Relaxed structures: amorphous P14Ge5Te45S36

A learned potential made each cell by melting and quenching, and DFT then relaxed it at 0 K.

A cell of the glass, with its volume free (5 Ge, 14 P, 36 S and 45 Te atoms), relaxed in r2SCAN+rVV10:
100
Lattice="14.5266 0 0 0 14.5266 0 0 0 14.5266" pbc="T T T"
S 0.086 4.065 0.065
S 12.471 7.358 0.077
P 13.212 10.844 0.237
Te 5.623 13.105 0.19
Te 4.182 0.93 0.411
S 0.319 0.646 0.625
Te 8.182 14.135 0.737
P 1.983 4.725 0.771
S 1.597 6.81 0.792
Te 6.327 9.78 0.788
S 0.284 9.953 1.107
S 11.178 4.128 1.317
S 12.59 12.669 1.336
Te 10.136 10.02 1.689
Ge 11.556 6.325 1.82
S 4.938 6.108 1.906
Te 9.226 7.467 2.241
Te 2.468 11.319 2.168
S 2.249 4.111 2.743
S 8.076 4.334 2.833
S 10.257 1.606 2.866
P 9.896 3.659 2.914
S 13.545 2.53 3.139
S 13.369 6.254 3.225
Te 5.82 8.531 3.243
P 3.67 5.715 3.417
Te 4.711 12.625 3.553
Te 1.501 9.404 4.139
Ge 12.893 4.34 4.246
S 7.487 0.686 4.418
P 11.886 9.611 4.351
Te 6.767 10.984 4.366
S 12.875 11.404 4.361
S 14.327 14.117 4.403
P 0.357 1.572 4.508
S 10.687 4.414 4.701
S 10.275 13.586 4.722
P 9.46 1.064 4.822
Te 5.118 4.179 5.003
Te 3.646 1.235 5.44
S 10.215 10.029 5.569
Ge 12.385 13.656 5.585
Te 13.417 8.034 5.85
Te 9.451 7.77 6.198
Te 3.292 13.064 6.167
S 13.899 4.317 6.25
P 13.859 2.235 6.395
Te 2.961 9.481 6.425
S 12.022 1.462 6.496
Te 5.261 7.816 6.471
Te 6.324 1.433 6.785
P 14.292 11.328 7.066
Te 4.111 5.402 7.267
Te 6.405 13.053 7.312
S 12.954 12.882 7.648
S 13.279 9.561 7.708
Te 8.361 4.53 7.766
S 0.657 1.821 7.934
Te 8.893 1.826 8.232
Te 9.012 13.007 8.176
Te 8.225 8.786 8.433
Te 4.032 2.035 8.669
S 0.446 6.499 8.84
Te 2.388 13.533 9.129
S 12.239 3.49 9.331
Te 0.958 11.16 9.295
Te 5.097 10.271 9.422
Te 6.536 5.14 9.731
Te 10.411 9.944 9.684
Ge 14.127 2.491 9.886
S 11.202 6.499 9.989
S 11.25 0.218 10.069
Te 3.363 8.292 10.216
P 14.463 5.662 10.502
P 12.291 5.073 10.784
Te 8.34 12.42 10.867
Te 4.3 12.503 10.9
S 0.975 3.879 10.986
Te 6.779 0.164 11.174
Te 4.796 2.832 11.225
S 14.389 0.71 11.274
P 12.484 14.388 11.481
S 12.814 12.305 11.63
Te 8.798 1.991 11.854
S 0.361 7.008 12.047
Te 8.02 5.223 12.097
Te 10.515 8.685 12.125
Te 7.429 7.99 12.31
Te 3.1 0.893 12.435
Te 4.592 7.331 12.534
S 12.044 4.371 12.587
S 1.518 12.185 12.909
P 14.155 12.275 13.27
S 11.839 0.404 13.422
Te 9.587 10.991 13.631
S 3.423 4.128 14.148
Ge 14.317 6.21 14.1
Te 3.799 9.552 14.295
Te 7.878 2.189 14.455
P 13.458 14.016 14.511

A cell of the glass, with its volume free (5 Ge, 14 P, 36 S and 45 Te atoms), relaxed in r2SCAN+rVV10:
100
Lattice="14.5298 0 0 0 14.5298 0 0 0 14.5298" pbc="T T T"
P 11.977 6.006 0.072
S 11.037 0.721 0.151
S 2.839 10.753 0.242
S 14.221 0.646 0.325
S 10.243 7.167 0.369
P 4.279 12.324 0.396
Ge 11.209 9.152 0.566
S 4.113 5.958 0.794
P 7.512 7.938 0.947
S 5.827 9.268 1.021
P 6.132 5.255 1.077
S 0.249 12.143 1.708
S 7.754 14.395 1.742
S 12.975 6.202 1.841
Te 0.502 4.512 2.068
P 1.937 10.937 2.154
S 1.097 9.125 2.438
S 6.854 6.655 2.54
S 12.167 9.687 2.541
Te 6.57 1.72 2.794
Te 2.824 2.888 3.141
Te 12.493 2.646 3.251
Te 2.849 7.458 3.53
S 3.082 11.783 3.476
S 9.269 8.368 3.644
Te 14.258 0.676 4.052
P 10.754 9.608 4.085
Te 4.486 4.943 4.326
Te 8.802 3.456 4.436
Te 10.348 1.242 4.537
Te 10.033 11.98 4.494
Te 5.322 0.439 4.904
Te 7.097 9.629 5.067
Te 13.741 11.555 5.15
Te 1.458 2.249 5.559
Te 13.258 4.459 5.809
Te 6.645 6.98 5.864
Te 1.63 7.723 5.929
Te 12.162 8.462 6.002
Te 4.863 11.054 6.116
Te 10.474 4.954 6.306
Te 11.703 12.453 6.877
Te 1.191 12.058 6.97
Te 6.911 0.851 7.067
Te 3.533 4.293 7.075
S 7.923 12.576 7.369
Te 6.152 3.593 7.826
Te 3.333 8.974 7.775
Te 10.501 9.414 7.857
S 3.335 0.673 8.144
Te 13.745 6.309 8.089
S 0.012 1.314 8.209
Te 11.137 2.886 8.197
Te 6.327 7.533 8.541
Te 5.64 11.926 8.68
Te 13.997 12.677 9.033
P 1.754 1.661 9.12
Te 9.476 13.25 9.076
S 2.157 3.644 9.33
Te 8.945 6.803 9.316
Te 8.836 2.421 9.673
Te 13.388 9.96 9.714
Te 2.15 7.265 9.904
S 3.189 11.933 9.894
Te 11.963 5.385 10.142
Ge 3.562 14.069 10.09
Te 8.381 10.884 10.809
Te 5.449 2.428 10.948
S 5.57 0.039 10.989
S 1.887 0.75 11.016
P 4.47 7.69 11.025
Te 8.713 4.764 11.18
Te 12.879 1.339 11.327
Te 1.002 9.373 11.326
S 5.018 5.724 11.498
S 11.826 7.433 11.517
S 11.325 12.506 11.863
S 7.37 8.909 12.142
P 10.45 10.553 12.312
S 0.113 12.411 12.604
S 3.846 8.558 12.811
S 1.627 5.526 12.918
P 9.666 1.027 13.045
P 13.207 7.15 13.091
S 5.331 11.927 13.077
S 8.395 13.835 13.147
Ge 3.776 5.046 13.283
P 12.69 0.31 13.449
Ge 5.743 9.729 13.369
P 12.679 12.595 13.463
Te 4.589 2.667 13.647
S 8.184 2.246 13.988
Te 0.694 3.588 14.005
S 11.444 4.255 13.962
S 13.162 9.072 13.96
S 7.109 6.369 14.063
P 7.049 0.444 14.339
S 9.813 10.771 14.332
S 3.065 14.038 14.306
Ge 0.97 13.308 14.471

A cell of the glass, with its volume free (5 Ge, 14 P, 36 S and 45 Te atoms), relaxed in r2SCAN+rVV10:
100
Lattice="14.4471 0 0 0 14.4471 0 0 0 14.4471" pbc="T T T"
S 10.122 4.402 0.021
S 6.448 14.009 0.146
S 1.413 1.48 0.236
S 3.906 11.777 0.228
S 7.792 6.67 0.261
Te 10.731 12.277 0.263
S 2.601 6.467 0.404
S 7.461 10.129 0.447
P 4.497 13.771 0.725
S 4.469 3.002 0.81
P 9.411 2.849 0.926
S 14.011 4.768 0.915
Ge 5.259 10.16 0.93
P 1.612 4.885 0.95
Te 13.522 8.564 1.116
S 12.553 1.424 1.166
S 7.764 2.882 2.065
S 9.65 8.779 2.144
Te 7.471 12.82 2.187
P 11.025 2.196 2.337
P 7.877 7.547 2.272
Te 0.099 12.693 2.588
P 10.794 7.098 2.842
Ge 4.085 3.808 2.853
S 1.875 4.276 2.946
S 5.373 5.649 3.03
S 4.979 9.57 3.062
Te 1.905 0.352 3.297
S 8.995 6.043 3.304
Te 2.694 10.429 3.338
Te 4.863 13.669 3.254
S 10.317 0.544 3.371
Te 12.068 10.601 3.406
S 11.686 3.675 3.45
Te 1.542 7.921 3.649
Te 8.004 10.876 4.51
Te 8.497 1.604 4.626
Te 4.507 2.352 4.981
Te 11.699 8.219 5.049
Ge 5.401 5.806 5.25
Te 10.626 12.28 5.174
Te 13.351 1.973 5.253
S 5.945 7.934 5.709
Te 14.053 4.63 5.796
Te 0.448 11.949 5.769
P 1.857 14.135 5.759
Te 0.261 8.05 6.088
Te 6.346 12.274 6.147
Te 3.381 4.57 6.297
S 7.187 5.035 6.428
Te 11.448 5.376 6.506
S 0.801 1.159 6.746
Te 8.947 0.381 7.165
P 7.162 7.007 7.206
Te 12.717 12.777 7.153
S 8.962 7.771 7.269
S 2.419 7.778 7.421
S 3.384 10.661 8.127
Te 11.242 1.564 8.324
S 4.093 14.134 8.274
Te 9.56 11.905 8.425
Te 6.939 11.145 8.631
Te 5.407 7.523 8.979
P 2.066 9.148 8.952
Te 12.151 6.297 9.106
S 0.191 9.735 9.061
Te 1.497 4.58 9.174
Te 10.636 9.396 9.438
Ge 2.945 12.443 9.367
S 8.272 3.273 9.502
S 4.973 2.627 9.608
Te 13.32 3.856 9.814
P 4.886 0.595 9.957
Te 0.499 12.924 9.998
S 6.896 0.274 10.402
P 6.893 2.448 10.68
S 2.916 8.534 10.664
Te 10.311 1.918 10.938
Te 1.496 0.884 10.959
Te 5.879 5.703 11.012
Te 8.64 6.06 11.007
Te 12.057 11.078 11.125
S 3.951 12.469 11.405
Te 2.498 5.667 11.473
Te 8.421 8.748 11.64
P 3.756 0.05 11.793
S 12.286 0.668 12.099
Te 13.495 6.962 12.102
Te 9.736 12.182 12.166
S 3.074 3.353 12.429
S 6.777 2.918 12.548
Te 13.613 4.283 12.9
Te 11.498 7.919 13.706
P 7.014 8.357 13.758
S 4.944 8.489 13.81
Te 0.809 9.965 13.997
Ge 11.315 0.309 14.063
S 9.226 1.131 14.153
Te 0.242 12.649 14.209
P 2.506 3.052 14.406

A cell of the glass, with its volume free (5 Ge, 14 P, 36 S and 45 Te atoms), relaxed in r2SCAN+rVV10:
100
Lattice="14.4765 0 0 0 14.4765 0 0 0 14.4765" pbc="T T T"
S 12.086 3.167 0.08
S 5.631 11.985 0.098
S 8.457 2.412 0.184
S 8.433 10.279 0.768
Te 3.153 10.3 1.214
S 9.547 7.279 1.307
P 7.78 8.452 1.689
P 6.812 11.308 1.684
Te 13.998 7.872 1.923
Te 11.594 0.091 1.962
Te 14.325 0.329 2.068
Te 11.412 4.353 2.187
S 7.822 13.001 2.462
Te 3.832 5.47 2.72
Te 0.874 10.197 2.731
S 5.788 2.444 3.059
S 4.445 13.206 3.214
Te 11.444 11.287 3.273
Te 7.655 4.197 3.403
P 9.998 7.497 3.378
S 4.694 8.917 3.655
S 8.289 8.648 3.784
P 4.237 3.33 4.091
Te 10.473 1.449 4.239
S 2.576 2.286 4.175
S 9.866 5.712 4.344
Ge 6.448 13.139 4.26
Te 12.216 8.854 4.484
P 3.173 12.163 4.516
Te 13.848 13.05 4.609
Te 12.741 3.03 4.721
Te 3.034 7.237 4.671
P 4.45 10.392 5.126
Te 0.833 4.891 5.217
S 6.394 11.163 5.412
Te 9.766 11.804 5.504
S 7.141 0.263 5.566
Ge 6.932 4.466 5.892
S 4.862 3.556 6.087
Te 14.344 10.453 6.074
Te 13.063 6.161 6.271
S 6.538 6.624 6.341
S 3.347 13.1 6.325
Te 11.361 13.999 6.42
S 3.713 9.582 6.741
Te 0.967 14.313 6.66
S 8.339 3.313 7.235
Te 13.253 1.799 7.408
Te 0.434 8.019 7.409
S 8.867 8.682 7.53
Te 7.598 13.102 7.626
Te 1.5 4.738 8.07
P 9.448 4.974 8.058
Ge 7.329 7.31 8.339
Te 9.662 0.194 8.545
Te 0.043 12.41 8.619
Te 4.039 6.355 8.655
Te 1.98 2.178 9.019
S 10.837 3.809 9.225
S 11.491 10.217 9.235
Ge 9.261 9.85 9.392
S 5.711 8.179 9.549
S 8.141 5.633 9.58
S 7.746 11.396 9.662
S 12.295 6.764 9.844
Te 4.613 2.373 9.857
Te 1.355 9.301 9.881
Te 3.678 12.866 9.993
Te 2.322 6.809 10.734
P 11.235 5.194 10.849
Ge 11.505 8.621 10.83
Te 0.714 13.937 10.964
S 9.309 8.548 11.232
S 12.73 14.458 11.204
S 12.898 3.947 11.482
Te 3.528 10.591 11.576
Te 5.755 14.074 11.565
S 7.513 3.087 11.768
S 9.734 0.851 11.925
P 12.446 11.481 11.913
Te 3.391 3.672 12.049
S 10.314 11.903 12.059
Te 6.958 11.778 12.449
Te 6.332 6.784 12.616
S 12.519 9.463 12.645
P 7.893 1.323 12.876
P 10.209 13.677 13.198
P 12.371 14.267 13.279
P 8.434 4.188 13.449
P 12.969 4.697 13.462
Te 1.72 11.427 13.545
S 12.126 6.447 13.598
S 13.022 12.324 13.817
Te 0.492 1.52 13.988
Te 1.022 7.57 14.018
Te 4.154 7.809 14.024
Te 0.943 4.73 14.276
Te 2.971 0.415 14.38
Te 4.52 2.763 14.358
S 6.804 5.147 14.401

A cell of the glass, with its volume free (5 Ge, 14 P, 36 S and 45 Te atoms), relaxed in r2SCAN+rVV10:
100
Lattice="14.5414 0 0 0 14.5414 0 0 0 14.5414" pbc="T T T"
Te 2.731 6.652 0.005
S 8.59 7.3 0.381
S 14.494 11.667 0.437
Te 5.365 2.844 0.65
S 0.625 0.373 0.657
P 9.435 0.816 0.681
Te 0.152 7.611 0.694
S 8.271 10.802 0.861
S 9.287 2.858 1.222
Te 2.839 14.254 1.359
P 11.438 0.243 1.509
S 11.116 12.746 1.639
S 7.913 14.474 1.83
Ge 8.909 12.487 2.141
P 9.365 6.632 2.189
S 2.544 10.056 2.165
S 12.312 3.931 2.251
S 5.487 8.392 2.746
P 10.742 2.975 2.826
S 7.586 5.541 2.764
S 12.615 9.799 2.812
S 5.303 11.822 2.762
P 4.216 10.021 3.106
S 9.143 8.475 3.33
Te 1.256 3.217 3.395
Te 0.681 6.614 3.378
S 10.976 0.976 3.467
S 4.131 5.549 3.588
S 0.647 12.486 3.713
Te 2.664 0.867 3.864
Ge 13.316 8.122 4.145
S 8.751 11.984 4.306
Ge 13.572 11.086 4.365
P 13.92 14.03 4.415
P 5.24 7.086 4.544
Ge 6.539 11.974 4.642
S 10.077 3.57 4.725
S 11.659 6.706 4.737
Ge 8.22 4.906 4.804
P 10.011 7.938 5.14
S 12.348 12.766 5.184
P 4.11 10.005 5.358
Te 3.097 4.295 5.463
S 3.597 8.03 5.634
S 5.81 13.875 5.596
S 14.243 9.457 5.729
S 6.862 3.557 5.85
S 6.156 10.144 5.88
S 2.913 11.285 6.141
S 8.676 6.681 6.157
S 10.317 9.504 6.241
Te 0.716 0.055 6.606
Te 9.172 0.345 7.108
Te 14.449 5.2 7.207
Te 5.402 5.007 7.299
Te 12.949 1.161 7.553
P 6.146 13.527 7.679
Te 10.688 4.172 8.032
S 7.096 0.814 8.238
S 4.173 14.101 8.316
Te 2.452 2.171 8.513
Te 12.239 6.414 8.541
Te 1.293 7.861 8.474
Te 12.847 10.052 8.555
Te 10.088 12.807 8.66
Te 8.106 9.923 8.856
Te 5.655 8.025 8.967
Te 0.407 3.664 9.48
Te 3.385 6.33 9.527
Te 2.549 10.212 9.543
Te 0.087 11.94 9.464
Te 8.393 4.811 9.771
Te 12.356 14.121 9.766
P 4.055 13.23 10.291
Te 9.838 7.556 10.461
Te 11.17 10.14 10.786
P 6.885 10.814 10.801
Te 11.781 3.193 10.911
Te 1.961 0.076 10.978
Te 5.665 1.918 11.288
Te 5.82 4.962 11.439
S 5.616 13.892 11.423
Te 9.074 2.797 11.648
Te 5.925 8.702 11.821
Te 14.47 8.274 12.192
Te 2.562 9.249 12.176
S 8.321 11.428 12.202
Te 1.514 5.352 12.365
Te 11.472 6.377 12.578
S 2.017 12.937 12.886
Te 13.348 2.109 12.967
Te 13.04 10.635 13.129
Te 3.668 1.978 13.196
S 9.354 0.379 13.324
S 5.441 10.528 13.73
P 0.151 13.364 13.779
P 7.027 11.815 13.934
Te 14.068 4.489 14.185
Te 5.729 5.364 14.166
Te 10.68 8.487 14.209

A cell of the glass, with its volume free (5 Ge, 14 P, 36 S and 45 Te atoms), relaxed in r2SCAN+rVV10:
100
Lattice="14.4815 0 0 0 14.4815 0 0 0 14.4815" pbc="T T T"
Te 1.785 4.509 0.276
Te 4.686 9.605 0.373
P 7.655 2.891 0.504
Te 4.949 13.689 0.477
Te 9.028 8.333 0.555
S 0.159 11.254 0.645
S 9.138 4.183 0.811
S 12.363 13.848 1.187
S 4.514 3.836 1.577
Te 3.457 7.521 1.6
Te 0.741 8.141 1.942
Te 1.393 0.671 2.236
Te 5.748 11.581 2.179
Te 12.386 5.596 2.255
S 9.312 11.814 2.272
Te 0.423 3.3 2.374
S 9.038 0.463 2.482
Te 7.996 6.698 2.545
Ge 7.218 1.784 2.582
Ge 11.378 12.563 2.674
P 10.058 9.921 2.881
Te 10.958 3.356 3.016
S 5.351 0.725 3.246
S 12.093 10.489 3.204
Te 2.244 11.294 3.513
Te 7.137 8.791 4.077
S 7.431 3.089 4.393
S 11.436 13.948 4.434
P 9.563 0.42 4.551
S 3.866 3.724 4.721
Te 12.258 6.868 4.747
S 9.322 9.585 4.831
S 12.545 2.955 4.933
Te 2.082 0.486 4.98
Ge 5.475 2.145 4.983
Te 4.477 11.531 5.126
Te 0.47 12.752 5.127
S 8.13 13.437 5.21
Te 0.864 6.378 5.286
S 3.391 6.748 5.781
Te 0.751 9.072 5.921
Ge 11.818 4.669 6.128
S 6.24 5.4 6.35
P 4.163 4.955 6.396
S 9.632 4.44 6.589
S 5.138 0.96 6.833
Te 13.008 0.558 7.292
P 8.504 13.657 7.264
Te 2.914 11.132 7.475
Te 0.901 1.867 7.645
S 10.183 7.642 7.635
S 8.351 1.162 7.841
S 6.794 8.4 7.779
S 10.372 13.261 7.771
Te 12.179 10.78 7.954
S 7.051 12.381 8.031
S 3.558 4.169 8.072
S 12.831 4.938 8.151
P 9.739 5.829 8.154
P 6.267 6.469 8.246
P 6.351 1.91 8.358
Te 14.127 8.928 8.468
Te 13.725 12.89 8.943
Te 4.583 9.253 9.021
S 7.961 5.518 9.21
Te 3.931 13.259 9.233
P 11.307 5.051 9.586
Te 8.428 10.903 9.554
Te 1.754 6.113 9.938
S 5.733 0.913 10
S 10.711 3.046 9.961
Te 0.006 2.514 10.284
Te 9.449 13.061 10.889
Te 2.642 2.517 11.099
Te 2.508 9.607 11.071
Te 10.298 8.602 11.276
Te 2.316 12.388 11.317
S 13.466 10.377 11.644
Te 3.823 5.658 11.728
Te 14.322 6.786 11.821
S 7.977 3.371 11.858
Te 5.038 8.286 11.876
P 10.127 3.48 12.013
Te 13.65 14.271 11.957
Te 8.199 7.018 12.614
Te 5.667 12.554 12.576
P 11.971 9.733 12.764
S 10.141 1.541 12.937
P 7.966 1.591 13.017
S 5.215 2.553 12.978
Te 13.881 4.48 13.245
Te 8.342 12.449 13.338
Te 2.478 1.501 13.73
S 0.075 1.132 13.893
S 6.021 5.795 13.927
S 11.176 11.28 13.884
Ge 13.108 12.509 13.973
P 0.277 9.334 14.194
S 12.763 8.468 14.293
P 5.693 3.865 14.468
